Relaxed structures: P-62m Pd2Si(10-10) on I41/a BaAu2O4(100)

3 cells of Pd2Si(10-10) on 1 of BaAu2O4(100), with [1-210] along [010]; the film is strained by −0.6% and −1.8% in the plane and +1.8% along its normal. The learned potential PET-MAD placed the film on the substrate, for up to three pairs of terminations. DFT then relaxed up to 6 Å on each side of the interface, with the rest of the substrate held and the rest of the film rigid, and the same atoms of each slab alone.

The interface (24 Au, 12 Ba, 48 O, 54 Pd and 27 Si atoms), relaxed in r2SCAN+rVV10:
165
Lattice="6.4257 0 0 0 10.2838 0 0 0 50.4" pbc="T T F"
O 5.466 8.144 7.313
Au 0.123 6.53 7.511
O 0.798 4.708 7.623
O 1.872 7.398 7.879
O 4.958 0.524 8.268
Ba 0.012 2.449 8.787
Ba 3.092 5.227 8.851
Au 1.688 9.019 8.979
Au 4.797 9.006 8.964
O 1.546 0.518 9.844
O 4.62 7.167 9.847
O 5.418 4.618 10.345
O 2.274 3.069 10.351
Au 3.247 1.309 10.504
Au 6.345 6.384 10.5
O 0.832 8.162 10.671
O 4.11 9.798 10.69
O 4.973 2.109 11.133
O 1.681 5.608 11.12
Ba 6.414 0.02 12.09
Au 1.599 3.852 12.082
Au 4.821 3.851 12.092
Ba 3.202 7.702 12.114
O 1.493 2.091 13.046
O 4.706 5.622 13.046
O 5.478 8.193 13.591
O 2.265 9.804 13.591
Au 3.213 1.286 13.705
Au 0 6.427 13.705
O 4.16 3.051 13.818
O 0.948 4.662 13.818
O 4.933 0.48 14.364
O 1.72 7.233 14.364
Ba 0 2.571 15.311
Ba 3.213 5.142 15.311
Au 1.606 8.998 15.311
Au 4.819 8.998 15.311
O 1.493 0.48 16.259
O 4.706 7.233 16.259
O 2.265 3.051 16.804
O 5.478 4.662 16.804
Au 3.213 1.286 16.917
Au 0 6.427 16.917
O 0.948 8.193 17.031
O 4.16 9.804 17.031
O 4.933 2.091 17.576
O 1.72 5.622 17.576
Ba 0 0 18.524
Au 1.606 3.856 18.524
Au 4.819 3.856 18.524
Ba 3.213 7.713 18.524
O 1.493 2.091 19.471
O 4.706 5.622 19.471
O 5.478 8.193 20.017
O 2.265 9.804 20.017
Au 3.213 1.286 20.13
Au 0 6.427 20.13
O 4.16 3.051 20.244
O 0.948 4.662 20.244
O 4.933 0.48 20.789
O 1.72 7.233 20.789
Ba 0.019 2.627 21.707
Ba 3.196 5.12 21.729
Au 1.607 8.998 21.727
Au 4.819 8.995 21.722
O 1.474 0.492 22.638
O 4.735 7.238 22.687
O 2.301 3.061 23.101
Au 3.197 1.311 23.257
O 5.423 4.739 23.332
Au 0.004 6.458 23.445
O 4.098 9.777 23.425
O 0.996 8.205 23.491
O 4.923 2.121 23.916
O 1.671 5.673 24.223
Ba 6.299 0.054 24.74
Ba 3.252 7.565 24.858
Au 4.913 3.803 25.015
Au 1.622 3.846 25.1
O 1.448 1.894 25.721
O 4.867 5.572 26.109
Au 2.889 0.532 26.18
O 4.394 9.412 26.545
O 4.326 2.714 26.657
Pd 0.992 5.796 27.382
Pd 0.984 2.688 27.591
Pd 1.064 9.014 27.575
Si 5.02 5.738 27.749
Si 5.145 9.259 27.999
Si 5.131 2.538 28.064
Pd 3.11 4.315 28.275
Pd 3.19 7.371 28.302
Pd 2.51 0.71 28.887
Pd 6.082 7.395 29.241
Pd 6.104 0.732 29.253
Pd 6.182 4.239 29.431
Si 1.736 5.871 29.635
Si 1.738 2.715 29.849
Si 1.774 8.945 29.83
Pd 4.116 2.478 30.222
Pd 4.158 9.248 30.187
Pd 4.074 5.803 30.338
Pd 0.31 5.884 31.63
Pd 0.247 9.258 31.612
Si 4.965 0.699 31.682
Pd 0.24 2.394 31.657
Si 4.99 7.548 31.714
Pd 2.439 0.694 31.832
Pd 2.428 4.099 31.841
Si 5.023 4.138 31.759
Pd 2.469 7.59 31.801
Pd 4.166 2.415 33.21
Pd 4.166 5.843 33.21
Pd 4.166 9.271 33.21
Si 1.797 2.417 33.593
Si 1.797 5.845 33.593
Si 1.797 9.273 33.593
Pd 6.304 0.703 33.922
Pd 6.304 4.131 33.922
Pd 6.304 7.559 33.922
Pd 3.093 0.703 35.16
Pd 3.093 4.131 35.16
Pd 3.093 7.559 35.16
Si 5.009 2.415 35.49
Si 5.009 5.843 35.49
Si 5.009 9.271 35.49
Pd 0.954 2.416 35.869
Pd 0.954 5.844 35.869
Pd 0.954 9.272 35.869
Si 1.794 0.7 37.39
Pd 5.704 0.691 37.389
Pd 3.503 2.41 37.391
Si 1.794 4.128 37.39
Pd 5.704 4.119 37.389
Pd 3.503 5.838 37.391
Pd 5.704 7.547 37.389
Si 1.794 7.556 37.39
Pd 3.503 9.266 37.391
Pd 0.959 2.412 38.914
Pd 0.959 5.839 38.914
Pd 0.959 9.267 38.914
Si 5.005 2.416 39.268
Si 5.005 5.844 39.268
Si 5.005 9.272 39.268
Pd 3.109 0.697 39.583
Pd 3.109 4.125 39.583
Pd 3.109 7.553 39.583
Pd 6.26 0.697 40.821
Pd 6.26 4.125 40.821
Pd 6.26 7.553 40.821
Si 1.716 2.415 41.21
Si 1.716 5.843 41.21
Si 1.716 9.271 41.21
Pd 4.13 2.412 41.53
Pd 4.13 5.84 41.53
Pd 4.13 9.268 41.53
Pd 2.371 0.699 42.777
Pd 2.371 4.127 42.777
Pd 2.371 7.555 42.777
Si 4.879 0.698 43.026
Si 4.879 4.125 43.026
Si 4.879 7.553 43.026
Pd 0.102 2.412 43.094
Pd 0.102 5.84 43.094
Pd 0.102 9.268 43.094

The slab of I41/a BaAu2O4(100) alone (24 Au, 12 Ba and 48 O atoms), relaxed in r2SCAN+rVV10:
84
Lattice="6.4257 0 0 0 10.2838 0 0 0 33.6" pbc="T T F"
O 5.466 8.144 7.238
Au 0.123 6.53 7.436
O 0.798 4.708 7.548
O 1.872 7.398 7.804
O 4.958 0.524 8.192
Ba 0.012 2.449 8.712
Ba 3.092 5.227 8.775
Au 1.688 9.019 8.903
Au 4.797 9.006 8.889
O 1.546 0.518 9.768
O 4.62 7.167 9.771
O 2.274 3.069 10.276
O 5.418 4.618 10.27
Au 3.247 1.309 10.428
Au 6.345 6.384 10.424
O 0.832 8.162 10.596
O 4.11 9.798 10.615
O 1.681 5.608 11.045
O 4.973 2.109 11.058
Ba 6.414 0.02 12.015
Au 1.599 3.852 12.007
Au 4.821 3.851 12.016
Ba 3.202 7.702 12.039
O 1.493 2.091 12.97
O 4.706 5.622 12.97
O 5.478 8.193 13.515
O 2.265 9.804 13.515
Au 3.213 1.286 13.629
Au 0 6.427 13.629
O 4.16 3.051 13.743
O 0.948 4.662 13.743
O 4.933 0.48 14.288
O 1.72 7.233 14.288
Ba 0 2.571 15.236
Ba 3.213 5.142 15.236
Au 1.606 8.998 15.236
Au 4.819 8.998 15.236
O 1.493 0.48 16.183
O 4.706 7.233 16.183
O 2.265 3.051 16.728
O 5.478 4.662 16.728
Au 3.213 1.286 16.842
Au 0 6.427 16.842
O 0.948 8.193 16.956
O 4.16 9.804 16.956
O 4.933 2.091 17.501
O 1.72 5.622 17.501
Ba 0 0 18.448
Au 1.606 3.856 18.448
Au 4.819 3.856 18.448
Ba 3.213 7.713 18.448
O 1.493 2.091 19.396
O 4.706 5.622 19.396
O 5.478 8.193 19.941
O 2.265 9.804 19.941
Au 3.213 1.286 20.055
Au 0 6.427 20.055
O 4.16 3.051 20.169
O 0.948 4.662 20.169
O 4.933 0.48 20.714
O 1.72 7.233 20.714
Ba 0.003 2.575 21.602
Ba 3.236 5.187 21.678
Au 1.607 8.998 21.682
Au 4.832 8.997 21.653
O 1.482 0.469 22.635
O 4.735 7.266 22.65
O 2.291 3.036 23.059
O 5.591 4.67 23.075
Au 3.236 1.271 23.203
Au 0.036 6.455 23.292
O 4.181 9.802 23.35
O 0.985 8.229 23.45
O 4.974 2.07 23.808
O 1.715 5.649 23.991
Au 4.787 3.881 24.738
Au 1.587 3.819 24.804
Ba 6.351 0.129 24.873
Ba 3.33 7.627 24.964
O 4.628 5.656 25.474
O 1.483 2.153 25.835
Au 3.24 1.25 26.197
O 3.824 3.152 26.323
O 4.146 9.881 26.323

The strained slab of P-62m Pd2Si(10-10) alone (54 Pd and 27 Si atoms), relaxed in r2SCAN+rVV10:
81
Lattice="6.4257 0 0 0 10.2838 0 0 0 28.8" pbc="T T F"
Pd 1.062 2.424 6.671
Pd 1.07 5.842 6.672
Pd 1.062 9.262 6.671
Si 5.116 2.405 7.033
Si 5.12 5.84 7.032
Si 5.116 9.282 7.033
Pd 3.373 0.701 7.192
Pd 3.396 4.122 7.187
Pd 3.398 7.561 7.187
Pd 6.301 0.702 8.536
Pd 6.294 4.131 8.534
Pd 6.291 7.553 8.531
Si 1.812 2.417 8.843
Si 1.809 5.847 8.846
Si 1.812 9.278 8.844
Pd 4.15 2.412 9.284
Pd 4.145 5.842 9.282
Pd 4.15 9.274 9.284
Pd 2.478 0.701 10.761
Si 5.013 0.701 10.764
Pd 0.293 2.416 10.752
Pd 2.479 4.128 10.755
Si 5.011 4.129 10.761
Pd 0.293 5.843 10.753
Pd 2.479 7.557 10.754
Si 5.011 7.556 10.761
Pd 0.293 9.27 10.751
Pd 4.166 2.414 12.261
Pd 4.166 5.842 12.261
Pd 4.166 9.27 12.261
Si 1.797 2.416 12.644
Si 1.797 5.844 12.644
Si 1.797 9.271 12.644
Pd 6.304 0.702 12.973
Pd 6.304 4.13 12.973
Pd 6.304 7.558 12.973
Pd 3.094 0.702 14.211
Pd 3.094 4.13 14.211
Pd 3.094 7.558 14.211
Si 5.01 2.414 14.541
Si 5.01 5.842 14.541
Si 5.01 9.27 14.541
Pd 0.955 2.415 14.919
Pd 0.955 5.843 14.919
Pd 0.955 9.271 14.919
Si 1.795 0.699 16.441
Pd 5.705 0.69 16.44
Pd 3.503 2.409 16.442
Si 1.795 4.127 16.441
Pd 5.705 4.118 16.44
Pd 3.503 5.837 16.442
Pd 5.705 7.546 16.44
Si 1.795 7.555 16.441
Pd 3.503 9.265 16.442
Pd 0.96 2.41 17.965
Pd 0.96 5.838 17.965
Pd 0.96 9.266 17.965
Si 5.006 2.415 18.319
Si 5.006 5.843 18.319
Si 5.006 9.271 18.319
Pd 3.11 0.696 18.634
Pd 3.11 4.124 18.634
Pd 3.11 7.552 18.634
Pd 6.26 0.696 19.871
Pd 6.26 4.124 19.871
Pd 6.26 7.552 19.871
Si 1.717 2.414 20.26
Si 1.717 5.842 20.26
Si 1.717 9.27 20.26
Pd 4.131 2.411 20.581
Pd 4.131 5.839 20.581
Pd 4.131 9.267 20.581
Pd 2.372 0.698 21.828
Pd 2.372 4.126 21.828
Pd 2.372 7.554 21.828
Si 4.88 0.696 22.077
Pd 0.103 2.411 22.145
Si 4.88 4.124 22.077
Pd 0.103 5.839 22.145
Si 4.88 7.552 22.077
Pd 0.103 9.267 22.145

The interface (24 Au, 12 Ba, 48 O, 54 Pd and 27 Si atoms), relaxed in r2SCAN+rVV10:
165
Lattice="6.4257 0 0 0 10.2838 0 0 0 50.4" pbc="T T F"
O 5.466 8.144 7.17
Au 0.123 6.53 7.368
O 0.798 4.708 7.48
O 1.872 7.398 7.736
O 4.958 0.524 8.124
Ba 0.012 2.449 8.644
Ba 3.092 5.227 8.708
Au 1.688 9.019 8.835
Au 4.797 9.006 8.821
O 1.546 0.518 9.7
O 4.62 7.167 9.703
O 2.274 3.069 10.208
O 5.418 4.618 10.202
Au 3.247 1.309 10.36
Au 6.345 6.384 10.357
O 0.832 8.162 10.528
O 4.11 9.798 10.547
O 4.973 2.109 10.99
O 1.681 5.608 10.977
Ba 6.414 0.02 11.947
Au 1.599 3.852 11.939
Au 4.821 3.851 11.948
Ba 3.202 7.702 11.971
O 1.493 2.091 12.902
O 4.706 5.622 12.902
O 5.478 8.193 13.448
O 2.265 9.804 13.448
Au 3.213 1.286 13.561
Au 0 6.427 13.561
O 4.16 3.051 13.675
O 0.948 4.662 13.675
O 4.933 0.48 14.22
O 1.72 7.233 14.22
Ba 0 2.571 15.168
Ba 3.213 5.142 15.168
Au 1.606 8.998 15.168
Au 4.819 8.998 15.168
O 1.493 0.48 16.115
O 4.706 7.233 16.115
O 2.265 3.051 16.66
O 5.478 4.662 16.66
Au 3.213 1.286 16.774
Au 0 6.427 16.774
O 0.948 8.193 16.888
O 4.16 9.804 16.888
O 4.933 2.091 17.433
O 1.72 5.622 17.433
Ba 0 0 18.381
Au 1.606 3.856 18.381
Au 4.819 3.856 18.381
Ba 3.213 7.713 18.381
O 1.493 2.091 19.328
O 4.706 5.622 19.328
O 5.478 8.193 19.873
O 2.265 9.804 19.873
Au 3.213 1.286 19.987
Au 0 6.427 19.987
O 4.16 3.051 20.101
O 0.948 4.662 20.101
O 4.933 0.48 20.646
O 1.72 7.233 20.646
Ba 6.424 2.614 21.595
Ba 3.175 5.095 21.613
Au 1.628 8.99 21.562
Au 4.825 9.003 21.593
O 1.57 0.511 22.416
O 4.688 7.222 22.491
O 2.256 3.003 23.051
Au 3.229 1.294 23.245
O 5.454 4.65 23.174
Au 6.389 6.437 23.218
O 0.952 8.185 23.282
O 4.254 9.816 23.36
O 1.63 5.651 23.933
O 4.769 2.085 24.276
Ba 0.254 0.071 24.578
Ba 3.237 7.616 24.691
Au 4.686 4.053 24.919
Au 1.437 3.933 24.952
O 4.835 5.876 25.638
O 1.59 2.126 25.971
O 1.998 9.293 26.29
Au 4.344 0.979 26.388
O 3.782 3.517 26.662
Si 2.323 2.926 27.233
Pd 0.733 4.715 27.529
Pd 4.77 6.269 27.726
Pd 0.569 0.952 27.813
Pd 0.685 7.848 27.818
Si 2.507 9.633 27.788
Si 2.396 6.21 27.888
Pd 5.189 2.912 28.306
Pd 4.927 9.537 28.309
Pd 3.095 1.304 28.97
Pd 3.16 4.451 29.291
Pd 3.138 7.878 29.336
Si 5.579 4.788 29.61
Si 5.558 7.64 29.602
Si 5.575 1.073 29.722
Pd 1.034 2.858 29.991
Pd 1.132 6.17 30.1
Pd 1.197 9.701 30.067
Pd 4.166 2.731 31.225
Pd 4.114 9.783 31.184
Pd 4.158 6.183 31.252
Si 2.287 1.173 31.46
Si 2.268 4.412 31.566
Si 2.243 7.985 31.598
Pd 6.355 1.085 31.949
Pd 6.301 4.501 31.928
Pd 6.273 7.958 31.886
Pd 3.769 1.084 33.439
Pd 1.567 2.793 33.437
Si 5.477 2.802 33.438
Pd 3.769 4.512 33.439
Pd 1.567 6.221 33.437
Si 5.477 6.23 33.438
Pd 3.769 7.94 33.439
Pd 1.567 9.649 33.437
Si 5.477 9.658 33.438
Pd 6.319 1.089 34.958
Pd 6.319 4.517 34.958
Pd 6.319 7.945 34.958
Si 2.262 1.091 35.34
Si 2.262 4.519 35.34
Si 2.262 7.947 35.34
Pd 4.181 2.805 35.67
Pd 4.181 6.233 35.67
Pd 4.181 9.661 35.67
Pd 0.965 2.805 36.908
Pd 0.965 6.233 36.908
Pd 0.965 9.661 36.908
Si 5.475 1.089 37.237
Si 5.475 4.517 37.237
Si 5.475 7.945 37.237
Pd 3.105 1.09 37.616
Pd 3.105 4.518 37.616
Pd 3.105 7.946 37.616
Si 2.253 2.805 39.097
Pd 4.805 2.804 39.084
Si 2.253 6.233 39.097
Pd 4.805 6.232 39.084
Si 2.253 9.661 39.097
Pd 4.805 9.66 39.084
Pd 0.548 1.091 39.154
Pd 0.548 4.519 39.154
Pd 0.548 7.947 39.154
Pd 3.142 1.09 40.563
Pd 3.142 4.518 40.563
Pd 3.142 7.946 40.563
Si 5.483 1.1 41.072
Si 5.483 4.528 41.072
Si 5.483 7.956 41.072
Pd 1.038 2.806 41.356
Pd 1.038 6.234 41.356
Pd 1.038 9.662 41.356
Pd 4.012 2.8 42.588
Pd 4.012 6.228 42.588
Pd 4.012 9.656 42.588
Si 2.217 1.093 42.812
Si 2.217 4.521 42.812
Si 2.217 7.949 42.812
Pd 6.283 1.089 43.235
Pd 6.283 4.517 43.235
Pd 6.283 7.945 43.235

The strained slab of P-62m Pd2Si(10-10) alone (54 Pd and 27 Si atoms), relaxed in r2SCAN+rVV10:
81
Lattice="6.4257 0 0 0 10.2838 0 0 0 28.8" pbc="T T F"
Pd 0.737 1.082 6.616
Pd 0.737 4.511 6.616
Pd 0.737 7.939 6.616
Si 2.395 2.797 6.717
Si 2.396 6.225 6.716
Si 2.396 9.652 6.717
Pd 4.874 2.797 7.007
Pd 4.874 6.224 7.006
Pd 4.874 9.652 7.007
Pd 3.107 1.083 8.218
Pd 3.106 4.511 8.218
Pd 3.107 7.939 8.218
Si 5.554 1.082 8.542
Si 5.554 4.511 8.542
Si 5.554 7.938 8.542
Pd 0.994 2.797 8.893
Pd 0.994 6.224 8.893
Pd 0.994 9.652 8.893
Pd 4.17 2.797 10.148
Pd 4.17 6.224 10.148
Pd 4.17 9.653 10.148
Si 2.258 1.082 10.487
Si 2.258 4.51 10.487
Si 2.258 7.938 10.487
Pd 6.316 1.083 10.837
Pd 6.316 4.51 10.837
Pd 6.316 7.939 10.837
Pd 3.77 1.082 12.355
Pd 1.568 2.791 12.353
Si 5.478 2.8 12.354
Pd 3.77 4.51 12.355
Pd 1.568 6.219 12.353
Si 5.478 6.228 12.354
Pd 3.77 7.938 12.355
Pd 1.568 9.647 12.353
Si 5.478 9.656 12.354
Pd 6.32 1.087 13.874
Pd 6.32 4.515 13.874
Pd 6.32 7.943 13.874
Si 2.263 1.089 14.257
Si 2.263 4.516 14.257
Si 2.263 7.944 14.257
Pd 4.182 2.803 14.586
Pd 4.182 6.231 14.586
Pd 4.182 9.658 14.586
Pd 0.967 2.803 15.824
Pd 0.967 6.231 15.824
Pd 0.967 9.659 15.824
Si 5.476 1.087 16.154
Si 5.476 4.515 16.154
Si 5.476 7.943 16.154
Pd 3.106 1.087 16.532
Pd 3.106 4.516 16.532
Pd 3.106 7.943 16.532
Si 2.254 2.803 18.013
Pd 4.806 2.802 18
Si 2.254 6.231 18.013
Pd 4.806 6.23 18
Si 2.254 9.659 18.013
Pd 4.806 9.658 18
Pd 0.549 1.089 18.07
Pd 0.549 4.517 18.07
Pd 0.549 7.945 18.07
Pd 3.143 1.088 19.479
Pd 3.143 4.516 19.479
Pd 3.143 7.944 19.479
Si 5.484 1.098 19.988
Si 5.484 4.526 19.988
Si 5.484 7.954 19.988
Pd 1.039 2.803 20.273
Pd 1.039 6.231 20.273
Pd 1.039 9.659 20.273
Pd 4.013 2.798 21.505
Pd 4.013 6.226 21.505
Pd 4.013 9.654 21.505
Si 2.218 1.091 21.729
Si 2.218 4.519 21.729
Si 2.218 7.947 21.729
Pd 6.284 1.087 22.151
Pd 6.284 4.515 22.151
Pd 6.284 7.943 22.151

The interface (24 Au, 12 Ba, 48 O, 54 Pd and 27 Si atoms), relaxed in r2SCAN+rVV10:
165
Lattice="6.4257 0 0 0 10.2838 0 0 0 50.4" pbc="T T F"
O 5.466 8.144 7.24
Au 0.123 6.53 7.438
O 0.798 4.708 7.55
O 1.872 7.398 7.807
O 4.958 0.524 8.195
Ba 0.012 2.449 8.715
Ba 3.092 5.227 8.778
Au 1.688 9.019 8.906
Au 4.797 9.006 8.891
O 1.546 0.518 9.771
O 4.62 7.167 9.774
O 2.274 3.069 10.279
O 5.418 4.618 10.272
Au 3.247 1.309 10.431
Au 6.345 6.384 10.427
O 0.832 8.162 10.598
O 4.11 9.798 10.618
O 1.681 5.608 11.048
O 4.973 2.109 11.061
Ba 6.414 0.02 12.018
Au 1.599 3.852 12.01
Au 4.821 3.851 12.019
Ba 3.202 7.702 12.042
O 1.493 2.091 12.973
O 4.706 5.622 12.973
O 5.478 8.193 13.518
O 2.265 9.804 13.518
Au 3.213 1.286 13.632
Au 0 6.427 13.632
O 4.16 3.051 13.746
O 0.948 4.662 13.746
O 4.933 0.48 14.291
O 1.72 7.233 14.291
Ba 0 2.571 15.238
Ba 3.213 5.142 15.238
Au 1.606 8.998 15.238
Au 4.819 8.998 15.238
O 1.493 0.48 16.186
O 4.706 7.233 16.186
O 2.265 3.051 16.731
O 5.478 4.662 16.731
Au 3.213 1.286 16.845
Au 0 6.427 16.845
O 0.948 8.193 16.959
O 4.16 9.804 16.959
O 4.933 2.091 17.504
O 1.72 5.622 17.504
Ba 0 0 18.451
Au 1.606 3.856 18.451
Au 4.819 3.856 18.451
Ba 3.213 7.713 18.451
O 1.493 2.091 19.399
O 4.706 5.622 19.399
O 5.478 8.193 19.944
O 2.265 9.804 19.944
Au 3.213 1.286 20.058
Au 0 6.427 20.058
O 4.16 3.051 20.171
O 0.948 4.662 20.171
O 4.933 0.48 20.717
O 1.72 7.233 20.717
Ba 0.034 2.651 21.606
Ba 3.168 5.089 21.685
Au 1.603 8.987 21.656
Au 4.812 8.996 21.657
O 1.455 0.482 22.56
O 4.689 7.25 22.613
Au 3.177 1.276 23.206
O 2.231 3.014 23.168
O 5.299 4.795 23.275
Au 6.379 6.466 23.366
O 1.006 8.182 23.413
O 4.128 9.76 23.379
O 4.934 2.1 23.646
O 1.622 5.63 24.064
Ba 0.01 0.142 24.636
Ba 3.276 7.443 24.847
Au 4.854 3.671 24.882
Au 1.465 3.942 25.149
Au 3.462 0.656 26.133
O 4.76 5.295 26.095
O 1.411 2.217 26.256
O 4.724 2.237 26.31
O 2.037 9.444 26.264
Pd 0.003 4.556 27.413
Pd 6.302 7.743 27.741
Pd 6.214 0.802 27.827
Si 1.477 2.652 27.852
Si 1.607 6.083 27.94
Si 1.538 9.42 27.86
Pd 3.959 6.023 28.047
Pd 3.918 2.653 28.28
Pd 3.996 9.387 28.305
Pd 2.135 0.875 29.557
Pd 2.152 4.359 29.583
Pd 2.192 7.706 29.612
Si 4.62 4.354 29.722
Si 4.689 7.671 29.73
Si 4.685 0.891 29.772
Pd 6.364 2.71 29.806
Pd 6.359 5.965 29.881
Pd 6.4 9.415 29.94
Pd 3.722 2.593 31.214
Pd 3.738 6.016 31.247
Pd 3.758 9.454 31.238
Si 1.399 2.627 31.698
Si 1.418 6.01 31.714
Si 1.446 9.435 31.734
Pd 5.853 0.918 32.019
Pd 5.793 4.29 32.073
Pd 5.817 7.713 32.054
Pd 2.705 0.879 33.221
Pd 2.705 4.306 33.221
Pd 2.705 7.735 33.221
Si 4.621 2.591 33.551
Si 4.621 6.019 33.551
Si 4.621 9.447 33.551
Pd 0.566 2.591 33.93
Pd 0.566 6.019 33.93
Pd 0.566 9.447 33.93
Pd 5.316 0.867 35.45
Pd 5.316 4.295 35.45
Pd 5.316 7.723 35.45
Si 1.406 0.876 35.451
Pd 3.114 2.586 35.452
Si 1.406 4.304 35.451
Pd 3.114 6.014 35.452
Si 1.406 7.732 35.451
Pd 3.114 9.442 35.452
Pd 0.564 2.591 36.971
Pd 0.564 6.019 36.971
Pd 0.564 9.447 36.971
Si 4.621 2.592 37.354
Si 4.621 6.02 37.354
Si 4.621 9.448 37.354
Pd 2.702 0.878 37.683
Pd 2.702 4.306 37.683
Pd 2.702 7.734 37.683
Pd 5.859 0.876 38.854
Pd 5.859 4.304 38.854
Pd 5.859 7.732 38.854
Si 1.42 2.597 39.212
Si 1.42 6.025 39.212
Si 1.42 9.453 39.212
Pd 3.763 2.592 39.633
Pd 3.763 6.02 39.633
Pd 3.763 9.448 39.633
Pd 6.31 2.591 41.023
Pd 6.31 6.019 41.023
Pd 6.31 9.447 41.023
Pd 2.145 0.877 41.197
Si 4.616 0.878 41.201
Pd 2.145 4.305 41.197
Si 4.616 4.306 41.201
Pd 2.145 7.733 41.197
Si 4.616 7.734 41.201
Pd 3.859 2.592 42.715
Pd 3.859 6.02 42.715
Pd 3.859 9.448 42.715
Si 1.468 2.592 42.924
Si 1.468 6.02 42.924
Si 1.468 9.448 42.924
Pd 6.262 0.877 43.194
Pd 6.262 4.305 43.194
Pd 6.262 7.733 43.194

The strained slab of P-62m Pd2Si(10-10) alone (54 Pd and 27 Si atoms), relaxed in r2SCAN+rVV10:
81
Lattice="6.4257 0 0 0 10.2838 0 0 0 28.8" pbc="T T F"
Pd 6.296 0.853 6.681
Pd 6.296 4.281 6.681
Pd 6.296 7.709 6.681
Si 1.496 2.567 6.932
Si 1.496 5.995 6.932
Si 1.496 9.423 6.932
Pd 3.87 2.567 7.14
Pd 3.87 5.995 7.14
Pd 3.87 9.423 7.14
Pd 2.139 0.853 8.642
Si 4.633 0.853 8.643
Pd 2.139 4.281 8.642
Si 4.633 4.281 8.643
Pd 2.139 7.709 8.642
Si 4.633 7.709 8.643
Pd 6.327 2.567 8.841
Pd 6.327 5.995 8.841
Pd 6.327 9.423 8.841
Pd 3.743 2.567 10.195
Pd 3.743 5.995 10.195
Pd 3.743 9.423 10.195
Si 1.409 2.567 10.66
Si 1.409 5.995 10.66
Si 1.409 9.423 10.66
Pd 5.812 0.853 11.003
Pd 5.812 4.281 11.003
Pd 5.812 7.709 11.003
Pd 2.692 0.854 12.169
Pd 2.692 4.282 12.169
Pd 2.692 7.71 12.169
Si 4.608 2.566 12.499
Si 4.608 5.994 12.499
Si 4.608 9.422 12.499
Pd 0.553 2.567 12.878
Pd 0.553 5.995 12.878
Pd 0.553 9.422 12.878
Pd 5.303 0.842 14.398
Si 1.393 0.851 14.399
Pd 3.101 2.561 14.4
Si 1.393 4.279 14.399
Pd 5.303 4.27 14.398
Pd 3.101 5.989 14.4
Si 1.393 7.707 14.399
Pd 5.303 7.698 14.398
Pd 3.101 9.417 14.4
Pd 0.551 2.566 15.919
Pd 0.551 5.994 15.919
Pd 0.551 9.422 15.919
Si 4.608 2.567 16.302
Si 4.608 5.995 16.302
Si 4.608 9.423 16.302
Pd 2.689 0.854 16.631
Pd 2.689 4.282 16.631
Pd 2.689 7.71 16.631
Pd 5.846 0.852 17.802
Pd 5.846 4.279 17.802
Pd 5.846 7.707 17.802
Si 1.407 2.572 18.16
Si 1.407 6 18.16
Si 1.407 9.428 18.16
Pd 3.75 2.567 18.581
Pd 3.75 5.995 18.581
Pd 3.75 9.423 18.581
Pd 6.297 2.566 19.971
Pd 6.297 5.994 19.971
Pd 6.297 9.422 19.971
Pd 2.132 0.853 20.144
Si 4.603 0.853 20.149
Pd 2.132 4.281 20.144
Si 4.603 4.281 20.149
Pd 2.132 7.708 20.144
Si 4.603 7.709 20.149
Pd 3.846 2.567 21.663
Pd 3.846 5.995 21.663
Pd 3.846 9.423 21.663
Si 1.456 2.567 21.872
Si 1.456 5.995 21.872
Si 1.456 9.423 21.872
Pd 6.249 0.852 22.142
Pd 6.249 4.28 22.142
Pd 6.249 7.708 22.142
